Sr3Lu2O5Te (P4/mmm)

Sr3Lu2O5Te was modelled from Sr3Sc2O5Te (P4/mmm; itself a constructed crystal) by replacing Sc by Lu.

Structure relaxed by HSE06 in the program VASP. Also run on that structure: r2SCAN+rVV10 (VASP). Relaxed separately: r2SCAN (VASP) and the machine-learned potential SevenNet-l3i5.

Computing times, on virtual CPUs of a shared AMD EPYC server
Method | k-points | One run
HSE06 (VASP) | 3×3×1 | 6.3 min on 6 CPUs
r2SCAN (VASP) | 6×6×2 | 6 min on 2 CPUs
r2SCAN+rVV10 (VASP) | 6×6×2 | 10 min on 2 CPUs
r2SCANh (VASP) | 4×4×1 | 3.5 min on 16 CPUs
SevenNet-l3i5 | n/a | under 1 s on 1 CPU
One run is the wall time to compute the 11-atom cell from scratch, at fixed geometry with those k-points, plus any analysis of its bands, orbitals and charges, which differs between methods. Semilocal runs correct the energies, forces and stresses of HSE06 (VASP) for a coarse k-mesh, and a single run's time leaves them out.

A machine-learned potential finds that this structure, once disturbed, distorts and gains at least 10 meV per atom. Spin-orbit coupling is left out of the properties listed below, though the crystal holds Te. Optical values are for the mean permittivity over polarisations, from direct transitions, broadened by 0.1 eV or more, and lack excitons, local fields and phonons. They have a k-mesh of their own (12×12×4), which can leave them a few per cent off. For HSE06 they come from its own bands, often on a coarser mesh. The onset of absorption is not the band gap. In tests on known crystals, it was typically 23% too low in PBEsol and 8% too low in r2SCAN, but 9% too high with the hybrid HSE06. In tests on transparent crystals, the index at 589 nm was typically 11% too high in PBEsol and 6% too high in r2SCAN, and 3 or 4% off with the hybrid HSE06. The HSE06 k-mesh is coarse, which can put its gap about 0.1 eV off.

Property | HSE06 | r2SCAN | SevenNet-l3i5 | r2SCAN+rVV10
Band gap (eV) | 3.07 | 2.74 | n/a | 2.65
Formation energy (eV/atom) | −2.993 | −3.172 | −2.930 | n/a
Volume per atom (Å³) | 19.00 | 18.97 | 19.15 | n/a
Onset of strong absorption (10 per μm), in eV | 4.31 | 4.06 | n/a | 4.04
Reflectance at 589 nm (%) | 13.0 | 14.8 | n/a | 14.9
Refractive index at 589 nm | 2.13 | 2.25 | n/a | 2.26

In HSE06 the gap is indirect.

At 0 K, PBEsol in the program VASP finds it unstable, with imaginary vibration at the zone centre (down to 93i cm⁻¹).

data_Sr3Lu2O5Te
_symmetry_space_group_name_H-M 'P4/mmm'
_symmetry_Int_Tables_number 123
_cell_length_a 4.302
_cell_length_b 4.302
_cell_length_c 11.293
_cell_angle_alpha 90
_cell_angle_beta 90
_cell_angle_gamma 90
loop_
_atom_site_label
_atom_site_fract_x
_atom_site_fract_y
_atom_site_fract_z
O1 0.5 0.5 0
O2 0 0.5 0.2068
Lu1 0.5 0.5 0.1847
Sr1 0 0 0
Sr2 0 0 0.333
Te1 0.5 0.5 0.5

Lu has 5 O at 2.09 to 2.17 and 1 Te at 3.56 Å.